Relaxed structures from a DFT study of Co(PF3)3 adsorbed on Si-terminated CoSi2(111)

They can include metastable forms and reference structures, such as a clean host or a free molecule. Learned potentials proposed many of the starting structures, and made any amorphous part.

A slab (Co49F9P3Si96), relaxed in rev-vdW-DF2 with the first 72 atoms held:
157
Lattice="13.1029 0 0 -6.5515 11.3475 0 0 0 27.5" pbc="T T F"
Si 4.368 0 6
Si 10.919 0 6
Si 1.092 1.891 6
Si 7.643 1.891 6
Si -2.184 3.783 6
Si 4.368 3.783 6
Si 1.092 5.674 6
Si 7.643 5.674 6
Si -2.184 7.565 6
Si 4.368 7.565 6
Si -5.46 9.456 6
Si 1.092 9.456 6
Co 2.184 0 6.772
Co 8.735 0 6.772
Co -1.092 1.891 6.772
Co 5.46 1.891 6.772
Co 2.184 3.783 6.772
Co 8.735 3.783 6.772
Co -1.092 5.674 6.772
Co 5.459 5.674 6.772
Co -4.368 7.565 6.772
Co 2.184 7.565 6.772
Co -1.092 9.456 6.772
Co 5.459 9.456 6.772
Si 0 0 7.544
Si 6.551 0 7.544
Si 3.276 1.891 7.544
Si 9.827 1.891 7.544
Si 0 3.783 7.544
Si 6.551 3.783 7.544
Si -3.276 5.674 7.544
Si 3.276 5.674 7.544
Si 0 7.565 7.544
Si 6.551 7.565 7.544
Si -3.276 9.456 7.544
Si 3.276 9.456 7.544
Si 2.184 0 9.088
Si 8.735 0 9.088
Si -1.092 1.891 9.088
Si 5.46 1.891 9.088
Si 2.184 3.783 9.088
Si 8.735 3.783 9.088
Si -1.092 5.674 9.088
Si 5.459 5.674 9.088
Si -4.368 7.565 9.088
Si 2.184 7.565 9.088
Si -1.092 9.456 9.088
Si 5.459 9.456 9.088
Co 0 0 9.861
Co 6.551 0 9.861
Co 3.276 1.891 9.861
Co 9.827 1.891 9.861
Co 0 3.783 9.861
Co 6.551 3.783 9.861
Co -3.276 5.674 9.861
Co 3.276 5.674 9.861
Co 0 7.565 9.861
Co 6.551 7.565 9.861
Co -3.276 9.456 9.861
Co 3.276 9.456 9.861
Si 4.368 0 10.633
Si 10.919 0 10.633
Si 1.092 1.891 10.633
Si 7.643 1.891 10.633
Si -2.184 3.783 10.633
Si 4.368 3.783 10.633
Si 1.092 5.674 10.633
Si 7.643 5.674 10.633
Si -2.184 7.565 10.633
Si 4.368 7.565 10.633
Si -5.46 9.456 10.633
Si 1.092 9.456 10.633
Si 3.273 1.883 12.188
Si 9.818 1.876 12.185
Si -0.003 3.775 12.183
Si 6.545 3.778 12.188
Si 3.282 5.669 12.185
Si 9.822 5.667 12.183
Si -0.001 7.562 12.181
Si 6.547 7.558 12.188
Si -3.283 9.46 12.185
Si 3.273 9.452 12.188
Si -0.002 11.344 12.187
Si 6.55 11.341 12.188
Co 1.088 1.888 12.943
Co 7.639 1.89 12.941
Co 4.361 3.776 12.941
Co 10.906 3.76 12.929
Co 1.106 5.668 12.928
Co 7.643 5.668 12.943
Co -2.195 7.575 12.928
Co 4.363 7.561 12.941
Co 7.641 9.448 12.941
Co 1.089 9.452 12.942
Co -2.184 11.342 12.941
Co 4.367 11.343 12.941
Si 8.736 0.002 13.723
Si 5.456 1.887 13.721
Si 12.01 1.888 13.728
Si 2.178 3.777 13.729
Si 8.733 3.78 13.73
Si -1.095 5.669 13.655
Si 5.452 5.668 13.72
Si 2.179 7.562 13.726
Si 8.734 7.557 13.727
Si -1.092 9.451 13.728
Si 5.458 9.451 13.72
Si -4.368 11.339 13.72
Si 10.917 3.782 15.246
Si 1.087 5.67 15.245
Si -2.182 7.561 15.245
Si 10.94 0.012 15.261
Si 1.105 1.865 15.26
Si 7.643 1.917 15.26
Si 4.344 3.766 15.26
Si 7.614 5.671 15.26
Si 4.343 7.576 15.261
Si 7.641 9.429 15.26
Si 1.105 9.481 15.259
Si -2.161 11.331 15.26
Co -1.095 5.668 15.899
Co 8.75 0.026 16.02
Co -1.063 1.914 16.036
Co 5.459 1.886 16.02
Co 2.141 3.766 16.04
Co 8.743 3.821 16.04
Co 5.423 5.669 16.017
Co 8.74 7.522 16.035
Co 2.142 7.574 16.034
Co -1.062 9.421 16.038
Co 5.456 9.453 16.019
Co -4.352 11.315 16.017
Si 3.271 1.88 16.71
Si 9.837 1.913 16.67
Si 6.545 3.785 16.71
Si 3.243 5.669 16.667
Si 6.544 7.555 16.709
Si -3.261 9.428 16.667
Si 3.268 9.458 16.711
Si -6.546 11.344 16.71
Si 0.005 11.342 16.712
Si -0.066 3.878 16.832
Si -3.16 5.675 16.832
Si -0.059 7.453 16.834
Co -1.093 5.672 18.498
F 10.588 2.824 19.322
F 2.086 5.861 19.32
F -2.846 8.33 19.32
P -2.329 4.374 19.594
P 0.649 5.25 19.593
P -1.598 7.392 19.593
F 1.09 3.754 19.856
F 9.257 4.738 19.854
F -0.523 8.522 19.856
F -1.917 4.215 21.114
F 0.583 5.689 21.113
F -1.945 7.115 21.113

A slab (Co49F9P3Si96), relaxed in rev-vdW-DF2 with the first 72 atoms held:
157
Lattice="13.1029 0 0 -6.5515 11.3475 0 0 0 27.5" pbc="T T F"
Si 4.368 0 6
Si 10.919 0 6
Si 1.092 1.891 6
Si 7.643 1.891 6
Si -2.184 3.783 6
Si 4.368 3.783 6
Si 1.092 5.674 6
Si 7.643 5.674 6
Si -2.184 7.565 6
Si 4.368 7.565 6
Si -5.46 9.456 6
Si 1.092 9.456 6
Co 2.184 0 6.772
Co 8.735 0 6.772
Co -1.092 1.891 6.772
Co 5.46 1.891 6.772
Co 2.184 3.783 6.772
Co 8.735 3.783 6.772
Co -1.092 5.674 6.772
Co 5.459 5.674 6.772
Co -4.368 7.565 6.772
Co 2.184 7.565 6.772
Co -1.092 9.456 6.772
Co 5.459 9.456 6.772
Si 0 0 7.544
Si 6.551 0 7.544
Si 3.276 1.891 7.544
Si 9.827 1.891 7.544
Si 0 3.783 7.544
Si 6.551 3.783 7.544
Si -3.276 5.674 7.544
Si 3.276 5.674 7.544
Si 0 7.565 7.544
Si 6.551 7.565 7.544
Si -3.276 9.456 7.544
Si 3.276 9.456 7.544
Si 2.184 0 9.088
Si 8.735 0 9.088
Si -1.092 1.891 9.088
Si 5.46 1.891 9.088
Si 2.184 3.783 9.088
Si 8.735 3.783 9.088
Si -1.092 5.674 9.088
Si 5.459 5.674 9.088
Si -4.368 7.565 9.088
Si 2.184 7.565 9.088
Si -1.092 9.456 9.088
Si 5.459 9.456 9.088
Co 0 0 9.861
Co 6.551 0 9.861
Co 3.276 1.891 9.861
Co 9.827 1.891 9.861
Co 0 3.783 9.861
Co 6.551 3.783 9.861
Co -3.276 5.674 9.861
Co 3.276 5.674 9.861
Co 0 7.565 9.861
Co 6.551 7.565 9.861
Co -3.276 9.456 9.861
Co 3.276 9.456 9.861
Si 4.368 0 10.633
Si 10.919 0 10.633
Si 1.092 1.891 10.633
Si 7.643 1.891 10.633
Si -2.184 3.783 10.633
Si 4.368 3.783 10.633
Si 1.092 5.674 10.633
Si 7.643 5.674 10.633
Si -2.184 7.565 10.633
Si 4.368 7.565 10.633
Si -5.46 9.456 10.633
Si 1.092 9.456 10.633
Si 6.552 -0.001 12.179
Si 3.278 1.889 12.179
Si 9.815 1.89 12.186
Si 0.007 3.767 12.186
Si 6.554 3.784 12.18
Si -3.266 5.684 12.185
Si 3.284 5.66 12.186
Si 0.001 7.56 12.18
Si 6.558 7.577 12.185
Si -3.274 9.456 12.18
Si 3.262 9.453 12.186
Si 6.549 11.345 12.18
Co -2.183 3.781 12.931
Co 1.094 5.667 12.926
Co 7.647 5.677 12.927
Co 4.369 7.563 12.931
Co -2.182 11.346 12.926
Co 4.364 11.344 12.926
Co 1.103 1.873 12.954
Co 7.627 1.89 12.954
Co 4.378 3.766 12.954
Co -2.175 7.58 12.956
Co -5.448 9.469 12.956
Co 1.074 9.455 12.954
Si 5.459 1.887 13.743
Si 12.005 1.887 13.704
Si 2.187 3.777 13.717
Si 8.738 3.787 13.707
Si -1.087 5.667 13.706
Si 5.466 5.676 13.708
Si -4.365 7.566 13.722
Si 2.186 7.556 13.704
Si -1.093 9.457 13.744
Si 5.455 9.456 13.706
Si -4.363 11.346 13.745
Si 2.181 11.345 13.717
Si -2.182 3.779 15.246
Si 1.093 5.671 15.235
Si 7.644 5.67 15.235
Si 4.369 7.562 15.246
Si -2.182 11.344 15.177
Si 4.37 11.344 15.235
Si 1.087 1.888 15.262
Si 7.648 1.894 15.262
Si 4.373 3.785 15.262
Si -2.179 7.556 15.263
Si 1.096 9.447 15.262
Si 7.638 9.453 15.263
Co -1.086 1.886 16.006
Co 2.174 3.799 16.024
Co 8.733 3.775 16.009
Co -1.093 5.673 16.008
Co 5.459 5.665 16.009
Co 8.724 7.54 16.029
Co 2.182 7.564 16.006
Co 5.465 9.453 16.008
Co 2.208 11.344 16.023
Co 5.425 1.824 16.104
Co -1.127 9.514 16.108
Co -4.294 11.343 16.108
Si 3.239 1.954 16.628
Si -3.313 9.385 16.631
Si 0.078 11.343 16.628
Si 9.841 1.894 16.707
Si -0.01 3.786 16.706
Si 6.564 3.798 16.663
Si 3.276 5.684 16.708
Si 9.827 5.655 16.712
Si 0.012 7.543 16.66
Si 6.541 7.553 16.712
Si 3.289 9.447 16.706
Si 6.532 11.344 16.66
Co -2.182 11.339 18.17
F 1.539 1.206 19.245
F 6.835 1.839 19.244
F 4.745 3.049 19.245
F -1.81 8.281 19.246
F 0.28 9.49 19.248
P 5.281 1.564 19.251
P -1.274 9.766 19.254
F -5.015 10.138 19.252
P -3.997 11.345 19.255
F 2.782 0.001 20.819
F 5.168 1.367 20.815
F -1.389 9.961 20.818

A slab (Co49F9P3Si96), relaxed in rev-vdW-DF2 with the first 72 atoms held:
157
Lattice="13.1029 0 0 -6.5515 11.3475 0 0 0 27.5" pbc="T T F"
Si 4.368 0 6
Si 10.919 0 6
Si 1.092 1.891 6
Si 7.643 1.891 6
Si -2.184 3.783 6
Si 4.368 3.783 6
Si 1.092 5.674 6
Si 7.643 5.674 6
Si -2.184 7.565 6
Si 4.368 7.565 6
Si -5.46 9.456 6
Si 1.092 9.456 6
Co 2.184 0 6.772
Co 8.735 0 6.772
Co -1.092 1.891 6.772
Co 5.46 1.891 6.772
Co 2.184 3.783 6.772
Co 8.735 3.783 6.772
Co -1.092 5.674 6.772
Co 5.459 5.674 6.772
Co -4.368 7.565 6.772
Co 2.184 7.565 6.772
Co -1.092 9.456 6.772
Co 5.459 9.456 6.772
Si 0 0 7.544
Si 6.551 0 7.544
Si 3.276 1.891 7.544
Si 9.827 1.891 7.544
Si 0 3.783 7.544
Si 6.551 3.783 7.544
Si -3.276 5.674 7.544
Si 3.276 5.674 7.544
Si 0 7.565 7.544
Si 6.551 7.565 7.544
Si -3.276 9.456 7.544
Si 3.276 9.456 7.544
Si 2.184 0 9.088
Si 8.735 0 9.088
Si -1.092 1.891 9.088
Si 5.46 1.891 9.088
Si 2.184 3.783 9.088
Si 8.735 3.783 9.088
Si -1.092 5.674 9.088
Si 5.459 5.674 9.088
Si -4.368 7.565 9.088
Si 2.184 7.565 9.088
Si -1.092 9.456 9.088
Si 5.459 9.456 9.088
Co 0 0 9.861
Co 6.551 0 9.861
Co 3.276 1.891 9.861
Co 9.827 1.891 9.861
Co 0 3.783 9.861
Co 6.551 3.783 9.861
Co -3.276 5.674 9.861
Co 3.276 5.674 9.861
Co 0 7.565 9.861
Co 6.551 7.565 9.861
Co -3.276 9.456 9.861
Co 3.276 9.456 9.861
Si 4.368 0 10.633
Si 10.919 0 10.633
Si 1.092 1.891 10.633
Si 7.643 1.891 10.633
Si -2.184 3.783 10.633
Si 4.368 3.783 10.633
Si 1.092 5.674 10.633
Si 7.643 5.674 10.633
Si -2.184 7.565 10.633
Si 4.368 7.565 10.633
Si -5.46 9.456 10.633
Si 1.092 9.456 10.633
Si 6.544 0.004 12.185
Si 3.275 1.884 12.188
Si 9.826 1.888 12.187
Si -0.009 3.767 12.185
Si 6.548 3.775 12.188
Si 3.272 5.666 12.183
Si 9.821 5.669 12.188
Si -0.005 7.559 12.183
Si 6.558 7.56 12.185
Si -3.28 9.45 12.188
Si 3.274 9.454 12.181
Si 6.549 11.344 12.187
Co 1.092 1.887 12.941
Co 7.643 1.885 12.941
Co 4.363 3.779 12.943
Co 10.915 3.781 12.941
Co 1.079 5.652 12.929
Co 7.637 5.667 12.941
Co -2.184 7.559 12.943
Co 4.382 7.56 12.928
Co 1.081 9.467 12.928
Co 7.639 9.452 12.941
Co -2.186 11.34 12.941
Co 4.365 11.343 12.942
Si -1.092 1.893 13.723
Si 5.46 1.883 13.72
Si 2.183 3.779 13.728
Si 8.732 3.778 13.721
Si -1.095 5.671 13.729
Si 5.454 5.668 13.729
Si 2.181 7.56 13.655
Si 8.728 7.56 13.72
Si -1.093 9.449 13.727
Si 5.455 9.453 13.726
Si -4.369 11.343 13.72
Si 2.184 11.342 13.728
Si 1.09 5.673 15.246
Si 4.363 7.561 15.245
Si 1.093 9.452 15.245
Si 10.932 0.025 15.259
Si 1.113 1.903 15.261
Si 7.666 1.875 15.26
Si -2.184 3.808 15.26
Si 4.381 3.757 15.26
Si 7.62 5.657 15.26
Si -2.213 7.562 15.26
Si 7.619 9.468 15.261
Si -2.186 11.32 15.26
Co 2.18 7.559 15.899
Co -1.077 1.918 16.02
Co 5.475 1.859 16.017
Co 2.213 3.805 16.036
Co 8.735 3.778 16.02
Co -1.084 5.713 16.04
Co 5.417 5.657 16.04
Co 8.699 7.561 16.017
Co -1.087 9.414 16.035
Co 5.417 9.466 16.034
Co -4.371 11.344 16.019
Co 2.214 11.313 16.038
Si 13.095 0.002 16.711
Si 3.281 1.888 16.71
Si 9.832 1.886 16.712
Si 0.01 3.804 16.67
Si 6.547 3.772 16.71
Si 9.821 5.676 16.71
Si 6.519 7.56 16.667
Si -3.283 9.446 16.709
Si 0.015 11.319 16.667
Si 3.21 5.77 16.832
Si 0.116 7.567 16.832
Si 3.217 9.345 16.834
Co 2.183 7.564 18.498
F 0.746 4.723 19.323
F 5.362 7.736 19.32
F 0.444 10.23 19.32
P 0.939 6.272 19.593
P 3.923 7.132 19.593
P 1.687 9.286 19.593
F 4.356 5.633 19.854
F -0.576 6.644 19.853
F 2.769 10.411 19.855
F 1.35 6.112 21.114
F 3.858 7.57 21.113
F 1.34 9.011 21.113

A slab (Co49F9P3Si96), relaxed in rev-vdW-DF2 with the first 72 atoms held:
157
Lattice="13.1029 0 0 -6.5515 11.3475 0 0 0 27.5" pbc="T T F"
Si 4.368 0 6
Si 10.919 0 6
Si 1.092 1.891 6
Si 7.643 1.891 6
Si -2.184 3.783 6
Si 4.368 3.783 6
Si 1.092 5.674 6
Si 7.643 5.674 6
Si -2.184 7.565 6
Si 4.368 7.565 6
Si -5.46 9.456 6
Si 1.092 9.456 6
Co 2.184 0 6.772
Co 8.735 0 6.772
Co -1.092 1.891 6.772
Co 5.46 1.891 6.772
Co 2.184 3.783 6.772
Co 8.735 3.783 6.772
Co -1.092 5.674 6.772
Co 5.459 5.674 6.772
Co -4.368 7.565 6.772
Co 2.184 7.565 6.772
Co -1.092 9.456 6.772
Co 5.459 9.456 6.772
Si 0 0 7.544
Si 6.551 0 7.544
Si 3.276 1.891 7.544
Si 9.827 1.891 7.544
Si 0 3.783 7.544
Si 6.551 3.783 7.544
Si -3.276 5.674 7.544
Si 3.276 5.674 7.544
Si 0 7.565 7.544
Si 6.551 7.565 7.544
Si -3.276 9.456 7.544
Si 3.276 9.456 7.544
Si 2.184 0 9.088
Si 8.735 0 9.088
Si -1.092 1.891 9.088
Si 5.46 1.891 9.088
Si 2.184 3.783 9.088
Si 8.735 3.783 9.088
Si -1.092 5.674 9.088
Si 5.459 5.674 9.088
Si -4.368 7.565 9.088
Si 2.184 7.565 9.088
Si -1.092 9.456 9.088
Si 5.459 9.456 9.088
Co 0 0 9.861
Co 6.551 0 9.861
Co 3.276 1.891 9.861
Co 9.827 1.891 9.861
Co 0 3.783 9.861
Co 6.551 3.783 9.861
Co -3.276 5.674 9.861
Co 3.276 5.674 9.861
Co 0 7.565 9.861
Co 6.551 7.565 9.861
Co -3.276 9.456 9.861
Co 3.276 9.456 9.861
Si 4.368 0 10.633
Si 10.919 0 10.633
Si 1.092 1.891 10.633
Si 7.643 1.891 10.633
Si -2.184 3.783 10.633
Si 4.368 3.783 10.633
Si 1.092 5.674 10.633
Si 7.643 5.674 10.633
Si -2.184 7.565 10.633
Si 4.368 7.565 10.633
Si -5.46 9.456 10.633
Si 1.092 9.456 10.633
Si 3.271 1.884 12.189
Si 9.826 1.888 12.181
Si -0.003 3.778 12.188
Si 6.544 3.786 12.185
Si 3.274 5.666 12.188
Si 9.825 5.67 12.187
Si -0.009 7.549 12.185
Si 6.548 7.557 12.188
Si 3.272 9.448 12.183
Si -3.282 9.451 12.188
Si -6.545 11.342 12.185
Si -0.005 11.341 12.183
Co 1.088 1.886 12.941
Co 7.632 1.901 12.928
Co 4.365 3.774 12.941
Co 10.916 3.777 12.942
Co 1.091 5.668 12.942
Co 7.643 5.667 12.941
Co -2.188 7.563 12.941
Co 4.363 7.561 12.943
Co 1.078 9.434 12.929
Co 7.637 9.449 12.941
Co -2.185 11.341 12.943
Co 4.382 11.341 12.928
Si 5.458 1.883 13.727
Si 12.006 1.888 13.726
Si 2.182 3.777 13.72
Si 8.735 3.777 13.728
Si -1.092 5.675 13.723
Si 5.459 5.665 13.72
Si 2.182 7.561 13.728
Si 8.732 7.56 13.721
Si -1.095 9.453 13.73
Si 5.453 9.45 13.729
Si -4.375 11.341 13.72
Si 2.181 11.342 13.655
Si 7.644 1.886 15.245
Si 1.089 9.455 15.246
Si 4.363 11.343 15.245
Si 1.067 1.902 15.261
Si -2.171 3.806 15.259
Si 4.365 3.755 15.26
Si 1.112 5.685 15.261
Si 7.666 5.657 15.26
Si 4.381 7.539 15.26
Si -2.184 7.59 15.26
Si 7.619 9.439 15.26
Si -2.213 11.344 15.26
Co 2.18 11.341 15.899
Co 5.464 1.847 16.035
Co 11.968 1.9 16.033
Co 8.765 3.747 16.039
Co 2.18 3.779 16.019
Co 5.475 5.641 16.017
Co -1.078 5.699 16.02
Co 2.212 7.587 16.036
Co 8.734 7.559 16.02
Co 5.416 9.439 16.04
Co -1.084 9.494 16.041
Co -4.404 11.342 16.017
Si 3.268 1.88 16.709
Si -0.009 3.783 16.711
Si 6.566 3.753 16.667
Si -3.271 5.667 16.712
Si 3.281 5.669 16.709
Si 0.009 7.585 16.67
Si 6.547 7.553 16.71
Si -3.283 9.458 16.71
Si 6.519 11.342 16.667
Si 6.667 0 16.832
Si 9.768 1.779 16.834
Si 3.21 9.552 16.832
Co 2.183 11.346 18.498
F 11.91 0.227 19.32
F 6.947 2.632 19.32
F 0.792 8.482 19.321
P 8.208 1.712 19.593
P 0.961 10.033 19.594
P 3.93 10.944 19.593
F 9.267 2.858 19.853
F 4.391 9.454 19.854
F -0.56 10.38 19.855
F 10.41 0.034 21.113
F 7.866 1.431 21.113
F 1.377 9.878 21.113
